Relaxed structures from a DFT study of SiC (P63mc); 4H polytype, in compression along [2-1-10]

They can include metastable forms, forms that only their symmetry keeps from distorting, and reference structures, such as a clean host or a free molecule. Many lattices were held, and may come from another functional.

The crystal (SiC), relaxed in r2SCAN with its compressive strain held at 0.8% and its other strains free:
{"group": "Cmc2_1", "cell": {"a": 3.052, "b": 5.338, "c": 10.08}, "sites": [["C", "4a", 0, 0, 0.1872], ["C", "4a", 0, 0.3319, 0.4378], ["Si", "4a", 0, 0.0006, 0], ["Si", "4a", 0, 0.3325, 0.25]]}

The crystal (SiC), relaxed in r2SCAN with its compressive strain held at 2% and its other strains free:
{"group": "Cmc2_1", "cell": {"a": 3.015, "b": 5.349, "c": 10.087}, "sites": [["C", "4a", 0, 0, 0.1871], ["C", "4a", 0, 0.3296, 0.4377], ["Si", "4a", 0, 0.0016, 0.0001], ["Si", "4a", 0, 0.3313, 0.2501]]}

The crystal (SiC), relaxed in r2SCAN with its compressive strain held at 4% and its other strains free:
{"group": "Cmc2_1", "cell": {"a": 2.953, "b": 5.373, "c": 10.1}, "sites": [["C", "4a", 0, 0.0003, 0.1868], ["C", "4a", 0, 0.3256, 0.4374], ["Si", "4a", 0, 0.0032, 0.0003], ["Si", "4a", 0, 0.3292, 0.2504]]}

The crystal (SiC), relaxed in r2SCAN with its compressive strain held at 6% and its other strains free:
{"group": "Cmc2_1", "cell": {"a": 2.892, "b": 5.391, "c": 10.111}, "sites": [["C", "4a", 0, 0.0004, 0.1866], ["C", "4a", 0, 0.3222, 0.4371], ["Si", "4a", 0, 0.0043, 0.0007], ["Si", "4a", 0, 0.3271, 0.2507]]}

The crystal (SiC), relaxed in r2SCAN with its compressive strain held at 8% and its other strains free:
{"group": "Cmc2_1", "cell": {"a": 2.83, "b": 5.412, "c": 10.121}, "sites": [["C", "4a", 0, 0.0009, 0.1861], ["C", "4a", 0, 0.3185, 0.4369], ["Si", "4a", 0, 0.0055, 0.0008], ["Si", "4a", 0, 0.3251, 0.2511]]}

The crystal (SiC), relaxed in r2SCAN with its compressive strain held at 10% and its other strains free:
{"group": "Cmc2_1", "cell": {"a": 2.769, "b": 5.427, "c": 10.132}, "sites": [["C", "4a", 0, 0.0012, 0.186], ["C", "4a", 0, 0.3154, 0.4364], ["Si", "4a", 0, 0.0062, 0.0014], ["Si", "4a", 0, 0.3232, 0.2512]]}

The crystal (SiC), relaxed in r2SCAN with its compressive strain held at 12% and its other strains free:
{"group": "Cmc2_1", "cell": {"a": 2.707, "b": 5.446, "c": 10.14}, "sites": [["C", "4a", 0, 0.0013, 0.1856], ["C", "4a", 0, 0.3121, 0.4361], ["Si", "4a", 0, 0.0069, 0.0017], ["Si", "4a", 0, 0.3206, 0.2516]]}

The crystal (SiC), relaxed in r2SCAN with its compressive strain held at 14% and its other strains free:
{"group": "Cmc2_1", "cell": {"a": 2.646, "b": 5.463, "c": 10.149}, "sites": [["C", "4a", 0, 0.0036, 0.1853], ["C", "4a", 0, 0.3087, 0.4357], ["Si", "4a", 0, 0.0075, 0.0021], ["Si", "4a", 0, 0.3204, 0.2519]]}

The crystal (SiC), relaxed in r2SCAN with its compressive strain held at 16% and its other strains free:
{"group": "Cmc2_1", "cell": {"a": 2.584, "b": 5.478, "c": 10.154}, "sites": [["C", "4a", 0, 0.0013, 0.1849], ["C", "4a", 0, 0.3063, 0.4354], ["Si", "4a", 0, 0.0076, 0.0024], ["Si", "4a", 0, 0.3154, 0.2523]]}

The crystal (SiC), relaxed in r2SCAN with its compressive strain held at 18% and its other strains free, with forces of up to 0.16 eV/Å left:
{"group": "Cmc2_1", "cell": {"a": 2.523, "b": 5.492, "c": 10.175}, "sites": [["C", "4a", 0, 0.0025, 0.1845], ["C", "4a", 0, 0.3049, 0.4347], ["Si", "4a", 0, 0.0062, 0.003], ["Si", "4a", 0, 0.3136, 0.2528]]}

The crystal (SiC), relaxed in r2SCAN with its compressive strain held at 22% and its other strains free:
{"group": "Cmc2_1", "cell": {"a": 2.4, "b": 5.611, "c": 10.423}, "sites": [["C", "4a", 0, 0.0072, 0.1824], ["C", "4a", 0, 0.3022, 0.4317], ["Si", "4a", 0, 0.0036, 0.506], ["Si", "4a", 0, 0.305, 0.2549]]}

The crystal (SiC), relaxed in r2SCAN with its compressive strain held at 21% and its other strains free:
{"group": "Cmc2_1", "cell": {"a": 2.43, "b": 5.583, "c": 10.304}, "sites": [["C", "4a", 0, 0.0067, 0.1833], ["C", "4a", 0, 0.3025, 0.4329], ["Si", "4a", 0, 0.0005, 0.5048], ["Si", "4a", 0, 0.3084, 0.254]]}

The crystal (SiC), relaxed in r2SCAN with its compressive strain held at 20% and its other strains free:
{"group": "Cmc2_1", "cell": {"a": 2.461, "b": 5.549, "c": 10.25}, "sites": [["C", "4a", 0, 0.0053, 0.1837], ["C", "4a", 0, 0.3023, 0.4337], ["Si", "4a", 0, 0.003, 0.0041], ["Si", "4a", 0, 0.3101, 0.2536]]}

The crystal (SiC), relaxed in PBEsol with its compressive strain held at 0.8% and its other strains free:
{"group": "Cmc2_1", "cell": {"a": 3.055, "b": 5.344, "c": 10.088}, "sites": [["C", "4a", 0, 0, 0.1872], ["C", "4a", 0, 0.3316, 0.4378], ["Si", "4a", 0, 0.0008, 0], ["Si", "4a", 0, 0.3324, 0.25]]}

The crystal (SiC), relaxed in PBEsol with its compressive strain held at 2% and its other strains free:
{"group": "Cmc2_1", "cell": {"a": 3.018, "b": 5.358, "c": 10.099}, "sites": [["C", "4a", 0, 0.0001, 0.1871], ["C", "4a", 0, 0.3294, 0.4377], ["Si", "4a", 0, 0.0016, 0.0001], ["Si", "4a", 0, 0.3311, 0.2502]]}

The crystal (SiC), relaxed in PBEsol with its compressive strain held at 4% and its other strains free:
{"group": "Cmc2_1", "cell": {"a": 2.956, "b": 5.38, "c": 10.113}, "sites": [["C", "4a", 0, 0.0003, 0.1868], ["C", "4a", 0, 0.3254, 0.4373], ["Si", "4a", 0, 0.0031, 0.0004], ["Si", "4a", 0, 0.3289, 0.2505]]}

The crystal (SiC), relaxed in PBEsol with its compressive strain held at 6% and its other strains free:
{"group": "Cmc2_1", "cell": {"a": 2.895, "b": 5.402, "c": 10.129}, "sites": [["C", "4a", 0, 0.0006, 0.1865], ["C", "4a", 0, 0.3218, 0.437], ["Si", "4a", 0, 0.0041, 0.0008], ["Si", "4a", 0, 0.3267, 0.2507]]}

The crystal (SiC), relaxed in PBEsol with its compressive strain held at 8% and its other strains free:
{"group": "Cmc2_1", "cell": {"a": 2.833, "b": 5.423, "c": 10.14}, "sites": [["C", "4a", 0, 0.0009, 0.1861], ["C", "4a", 0, 0.318, 0.4367], ["Si", "4a", 0, 0.0053, 0.001], ["Si", "4a", 0, 0.3245, 0.2511]]}

The crystal (SiC), relaxed in PBEsol with its compressive strain held at 10% and its other strains free:
{"group": "Cmc2_1", "cell": {"a": 2.772, "b": 5.443, "c": 10.152}, "sites": [["C", "4a", 0, 0.0012, 0.1858], ["C", "4a", 0, 0.3144, 0.4363], ["Si", "4a", 0, 0.0062, 0.0015], ["Si", "4a", 0, 0.3222, 0.2514]]}

The crystal (SiC), relaxed in PBEsol with its compressive strain held at 12% and its other strains free:
{"group": "Cmc2_1", "cell": {"a": 2.71, "b": 5.462, "c": 10.164}, "sites": [["C", "4a", 0, 0.0015, 0.1855], ["C", "4a", 0, 0.3111, 0.4359], ["Si", "4a", 0, 0.0069, 0.0019], ["Si", "4a", 0, 0.3198, 0.2518]]}

The crystal (SiC), relaxed in PBEsol with its compressive strain held at 14% and its other strains free:
{"group": "Cmc2_1", "cell": {"a": 2.649, "b": 5.48, "c": 10.174}, "sites": [["C", "4a", 0, 0.0023, 0.1852], ["C", "4a", 0, 0.3077, 0.4354], ["Si", "4a", 0, 0.0075, 0.0023], ["Si", "4a", 0, 0.3179, 0.252]]}

The crystal (SiC), relaxed in PBEsol with its compressive strain held at 16% and its other strains free:
{"group": "Cmc2_1", "cell": {"a": 2.587, "b": 5.503, "c": 10.193}, "sites": [["C", "4a", 0, 0.0012, 0.1846], ["C", "4a", 0, 0.3044, 0.435], ["Si", "4a", 0, 0.0075, 0.0027], ["Si", "4a", 0, 0.3133, 0.2526]]}

The crystal (SiC), relaxed in PBEsol with its compressive strain held at 18% and its other strains free:
{"group": "Cmc2_1", "cell": {"a": 2.525, "b": 5.544, "c": 10.241}, "sites": [["C", "4a", 0, 0.0048, 0.1841], ["C", "4a", 0, 0.3031, 0.4341], ["Si", "4a", 0, 0.0043, 0.0037], ["Si", "4a", 0, 0.312, 0.2532]]}

The crystal (SiC), relaxed in PBEsol with its compressive strain held at 20% and its other strains free:
{"group": "Cmc2_1", "cell": {"a": 2.464, "b": 5.592, "c": 10.335}, "sites": [["C", "4a", 0, 0.0066, 0.1832], ["C", "4a", 0, 0.3019, 0.4328], ["Si", "4a", 0, 0.0002, 0.0049], ["Si", "4a", 0, 0.3081, 0.2541]]}

The crystal (SiC), relaxed in PBEsol with its compressive strain held at 22% and its other strains free:
{"group": "Cmc2_1", "cell": {"a": 2.402, "b": 5.633, "c": 10.59}, "sites": [["C", "4a", 0, 0.0087, 0.1813], ["C", "4a", 0, 0.3074, 0.4305], ["Si", "4a", 0, 0.0112, 0.507], ["Si", "4a", 0, 0.3041, 0.2561]]}

The crystal (SiC), relaxed in PBEsol with its compressive strain held at 21% and its other strains free:
{"group": "Cmc2_1", "cell": {"a": 2.433, "b": 5.611, "c": 10.438}, "sites": [["C", "4a", 0, 0.0085, 0.1824], ["C", "4a", 0, 0.3028, 0.4318], ["Si", "4a", 0, 0.0036, 0.5058], ["Si", "4a", 0, 0.3069, 0.255]]}

The crystal (SiC), relaxed in PBEsol with its compressive strain held at 20.5% and its other strains free:
{"group": "Cmc2_1", "cell": {"a": 2.448, "b": 5.599, "c": 10.394}, "sites": [["C", "4a", 0, 0.0075, 0.1828], ["C", "4a", 0, 0.3029, 0.4323], ["Si", "4a", 0, 0.0021, 0.5054], ["Si", "4a", 0, 0.3076, 0.2546]]}

The crystal (SiC), relaxed in PBEsol with its compressive strain held at 19.18% and its other strains free:
{"group": "Cmc2_1", "cell": {"a": 2.489, "b": 5.568, "c": 10.29}, "sites": [["C", "4a", 0, 0.0058, 0.1836], ["C", "4a", 0, 0.303, 0.4334], ["Si", "4a", 0, 0.0017, 0.0043], ["Si", "4a", 0, 0.31, 0.2537]]}

The crystal (SiC), relaxed in RPBE with its compressive strain held at 0.8% and its other strains free:
{"group": "Cmc2_1", "cell": {"a": 3.083, "b": 5.391, "c": 10.178}, "sites": [["C", "4a", 0, 0, 0.1872], ["C", "4a", 0, 0.3317, 0.4378], ["Si", "4a", 0, 0.0008, 0.9999], ["Si", "4a", 0, 0.3325, 0.25]]}

The crystal (SiC), relaxed in RPBE with its compressive strain held at 2% and its other strains free:
{"group": "Cmc2_1", "cell": {"a": 3.045, "b": 5.404, "c": 10.188}, "sites": [["C", "4a", 0, 0.0001, 0.1871], ["C", "4a", 0, 0.3296, 0.4377], ["Si", "4a", 0, 0.0016, 0.0001], ["Si", "4a", 0, 0.3314, 0.2501]]}

The crystal (SiC), relaxed in RPBE with its compressive strain held at 4% and its other strains free:
{"group": "Cmc2_1", "cell": {"a": 2.983, "b": 5.425, "c": 10.201}, "sites": [["C", "4a", 0, 0.0003, 0.1868], ["C", "4a", 0, 0.3259, 0.4374], ["Si", "4a", 0, 0.003, 0.0004], ["Si", "4a", 0, 0.3293, 0.2504]]}

The crystal (SiC), relaxed in RPBE with its compressive strain held at 6% and its other strains free:
{"group": "Cmc2_1", "cell": {"a": 2.921, "b": 5.445, "c": 10.213}, "sites": [["C", "4a", 0, 0.0006, 0.1866], ["C", "4a", 0, 0.3223, 0.437], ["Si", "4a", 0, 0.0042, 0.0007], ["Si", "4a", 0, 0.3273, 0.2506]]}

The crystal (SiC), relaxed in RPBE with its compressive strain held at 8% and its other strains free:
{"group": "Cmc2_1", "cell": {"a": 2.859, "b": 5.466, "c": 10.226}, "sites": [["C", "4a", 0, 0.001, 0.1862], ["C", "4a", 0, 0.3187, 0.4368], ["Si", "4a", 0, 0.0053, 0.001], ["Si", "4a", 0, 0.3252, 0.251]]}

The crystal (SiC), relaxed in RPBE with its compressive strain held at 10% and its other strains free:
{"group": "Cmc2_1", "cell": {"a": 2.797, "b": 5.481, "c": 10.232}, "sites": [["C", "4a", 0, 0.0013, 0.186], ["C", "4a", 0, 0.3153, 0.4364], ["Si", "4a", 0, 0.0063, 0.0014], ["Si", "4a", 0, 0.3232, 0.2512]]}

The crystal (SiC), relaxed in RPBE with its compressive strain held at 12% and its other strains free:
{"group": "Cmc2_1", "cell": {"a": 2.735, "b": 5.503, "c": 10.246}, "sites": [["C", "4a", 0, 0.0018, 0.1856], ["C", "4a", 0, 0.3119, 0.436], ["Si", "4a", 0, 0.0068, 0.0017], ["Si", "4a", 0, 0.3209, 0.2517]]}

The crystal (SiC), relaxed in RPBE with its compressive strain held at 14% and its other strains free:
{"group": "Cmc2_1", "cell": {"a": 2.672, "b": 5.521, "c": 10.256}, "sites": [["C", "4a", 0, 0.0023, 0.1852], ["C", "4a", 0, 0.3086, 0.4356], ["Si", "4a", 0, 0.0074, 0.0021], ["Si", "4a", 0, 0.3185, 0.252]]}

The crystal (SiC), relaxed in RPBE with its compressive strain held at 16% and its other strains free:
{"group": "Cmc2_1", "cell": {"a": 2.61, "b": 5.541, "c": 10.27}, "sites": [["C", "4a", 0, 0.003, 0.1848], ["C", "4a", 0, 0.3054, 0.4352], ["Si", "4a", 0, 0.0075, 0.0026], ["Si", "4a", 0, 0.3163, 0.2525]]}

The crystal (SiC), relaxed in RPBE with its compressive strain held at 18% and its other strains free:
{"group": "Cmc2_1", "cell": {"a": 2.548, "b": 5.562, "c": 10.296}, "sites": [["C", "4a", 0, 0.0033, 0.1843], ["C", "4a", 0, 0.302, 0.4345], ["Si", "4a", 0, 0.0074, 0.0033], ["Si", "4a", 0, 0.3128, 0.2529]]}

The crystal (SiC), relaxed in RPBE with its compressive strain held at 22% and its other strains free:
{"group": "Cmc2_1", "cell": {"a": 2.424, "b": 5.674, "c": 10.58}, "sites": [["C", "4a", 0, 0.0092, 0.182], ["C", "4a", 0, 0.3041, 0.4313], ["Si", "4a", 0, 0.0066, 0.5064], ["Si", "4a", 0, 0.3059, 0.2554]]}

The crystal (SiC), relaxed in RPBE with its compressive strain held at 21% and its other strains free:
{"group": "Cmc2_1", "cell": {"a": 2.455, "b": 5.651, "c": 10.466}, "sites": [["C", "4a", 0, 0.0097, 0.1829], ["C", "4a", 0, 0.3033, 0.4323], ["Si", "4a", 0, 0.0027, 0.5053], ["Si", "4a", 0, 0.3093, 0.2545]]}

The crystal (SiC), relaxed in RPBE with its compressive strain held at 20.5% and its other strains free:
{"group": "Cmc2_1", "cell": {"a": 2.47, "b": 5.634, "c": 10.43}, "sites": [["C", "4a", 0, 0.0089, 0.1832], ["C", "4a", 0, 0.303, 0.4328], ["Si", "4a", 0, 0.0008, 0.5049], ["Si", "4a", 0, 0.3103, 0.2542]]}

The crystal (SiC), relaxed in RPBE with its compressive strain held at 19.27% and its other strains free:
{"group": "Cmc2_1", "cell": {"a": 2.509, "b": 5.603, "c": 10.354}, "sites": [["C", "4a", 0, 0.0089, 0.1838], ["C", "4a", 0, 0.3026, 0.4337], ["Si", "4a", 0, 0.003, 0.0041], ["Si", "4a", 0, 0.3141, 0.2534]]}

The crystal (SiC), relaxed in RPBE with its compressive strain held at 18.64% and its other strains free:
{"group": "Cmc2_1", "cell": {"a": 2.528, "b": 5.584, "c": 10.324}, "sites": [["C", "4a", 0, 0.0044, 0.1841], ["C", "4a", 0, 0.3032, 0.434], ["Si", "4a", 0, 0.0044, 0.0037], ["Si", "4a", 0, 0.3118, 0.2532]]}

The crystal (SiC), relaxed in RPBE with its compressive strain held at 18.95% and its other strains free:
{"group": "Cmc2_1", "cell": {"a": 2.519, "b": 5.593, "c": 10.336}, "sites": [["C", "4a", 0, 0.005, 0.184], ["C", "4a", 0, 0.3032, 0.4339], ["Si", "4a", 0, 0.0035, 0.0039], ["Si", "4a", 0, 0.3114, 0.2533]]}

The crystal (SiC), relaxed in RPBE with its compressive strain held at 20% and its other strains free:
{"group": "Cmc2_1", "cell": {"a": 2.486, "b": 5.616, "c": 10.389}, "sites": [["C", "4a", 0, 0.0061, 0.1835], ["C", "4a", 0, 0.3029, 0.4332], ["Si", "4a", 0, 0.001, 0.0044], ["Si", "4a", 0, 0.3095, 0.2539]]}
